Relaxed structures: Li2PbF6

In Li2PbF6, every Pb atom was replaced by V or Sn. Each began in the structure of Li2PbF6, and the atoms and the lattice relaxed within its symmetry.

Li2PbF6 (P-31m), relaxed in PBEsol (VASP):
{"group": "P-31m", "cell": {"a": 5.031, "c": 4.671}, "sites": [["F", "6k", 0, 0.3381, 0.2388], ["Li", "2c", "1/3", "2/3", 0], ["Pb", "1b", 0, 0, 0.5]]}

Li2PbF6 (P-31m), relaxed in LDA+U (GPAW):
{"group": "P-31m", "cell": {"a": 4.936, "c": 4.594}, "sites": [["F", "6k", 0, 0.3403, 0.2394], ["Li", "2c", "1/3", "2/3", 0], ["Pb", "1b", 0, 0, 0.5]]}

Li2PbF6 (P-31m), relaxed in BLYP (SIESTA):
{"group": "P-31m", "cell": {"a": 5.211, "c": 4.803}, "sites": [["F", "6k", 0, 0.3386, 0.2371], ["Li", "2c", "1/3", "2/3", 0], ["Pb", "1b", 0, 0, 0.5]]}

Li2VF6 (P-31m), spin-polarized, relaxed in PBEsol (VASP):
{"group": "P-31m", "cell": {"a": 4.849, "c": 4.394}, "sites": [["F", "6k", 0, 0.3113, 0.255], ["Li", "2c", "1/3", "2/3", 0], ["V", "1b", 0, 0, 0.5]]}

Li2VF6 (P-31m), spin-polarized, relaxed in LDA+U (GPAW):
{"group": "P-31m", "cell": {"a": 4.77, "c": 4.342}, "sites": [["F", "6k", 0, 0.315, 0.2538], ["Li", "2c", "1/3", "2/3", 0], ["V", "1b", 0, 0, 0.5]]}

Li2VF6 (P-31m), spin-polarized, relaxed in r2SCAN (VASP):
{"group": "P-31m", "cell": {"a": 4.815, "c": 4.389}, "sites": [["F", "6k", 0, 0.3139, 0.2541], ["Li", "2c", "1/3", "2/3", 0], ["V", "1b", 0, 0, 0.5]]}

Li2VF6 (P-31m), spin-polarized, relaxed in BLYP (SIESTA):
{"group": "P-31m", "cell": {"a": 5.0, "c": 4.491}, "sites": [["F", "6k", 0, 0.3076, 0.2561], ["Li", "2c", "1/3", "2/3", 0], ["V", "1b", 0, 0, 0.5]]}

Li2SnF6 (P-31m), relaxed in PBEsol (VASP):
{"group": "P-31m", "cell": {"a": 4.954, "c": 4.564}, "sites": [["F", "6k", 0, 0.3274, 0.246], ["Li", "2c", "1/3", "2/3", 0], ["Sn", "1b", 0, 0, 0.5]]}

Li2SnF6 (P-31m), relaxed in LDA+U (GPAW):
{"group": "P-31m", "cell": {"a": 4.859, "c": 4.488}, "sites": [["F", "6k", 0, 0.3291, 0.2465], ["Li", "2c", "1/3", "2/3", 0], ["Sn", "1b", 0, 0, 0.5]]}

Li2SnF6 (P-31m), relaxed in BLYP (SIESTA):
{"group": "P-31m", "cell": {"a": 5.129, "c": 4.675}, "sites": [["F", "6k", 0, 0.3262, 0.2453], ["Li", "2c", "1/3", "2/3", 0], ["Sn", "1b", 0, 0, 0.5]]}

Li2SnF6 (P-31m), held on the lattice of Li2PbF6, relaxed in PBEsol (VASP):
{"group": "P-31m", "cell": {"a": 5.031, "c": 4.671}, "sites": [["F", "6k", 0, 0.3222, 0.248], ["Li", "2c", "1/3", "2/3", 0], ["Sn", "1b", 0, 0, 0.5]]}

Li2SnF6 (P-31m), held on the lattice of Li2PbF6, relaxed in LDA+U (GPAW):
{"group": "P-31m", "cell": {"a": 4.935, "c": 4.595}, "sites": [["F", "6k", 0, 0.3238, 0.2482], ["Li", "2c", "1/3", "2/3", 0], ["Sn", "1b", 0, 0, 0.5]]}

Li2SnF6 (P-31m), held on the lattice of Li2PbF6, relaxed in r2SCAN (VASP):
{"group": "P-31m", "cell": {"a": 4.991, "c": 4.657}, "sites": [["F", "6k", 0, 0.3235, 0.2475], ["Li", "2c", "1/3", "2/3", 0], ["Sn", "1b", 0, 0, 0.5]]}

Li2SnF6 (P-31m), held on the lattice of Li2PbF6, relaxed in BLYP (SIESTA):
{"group": "P-31m", "cell": {"a": 5.211, "c": 4.802}, "sites": [["F", "6k", 0, 0.3207, 0.2476], ["Li", "2c", "1/3", "2/3", 0], ["Sn", "1b", 0, 0, 0.5]]}
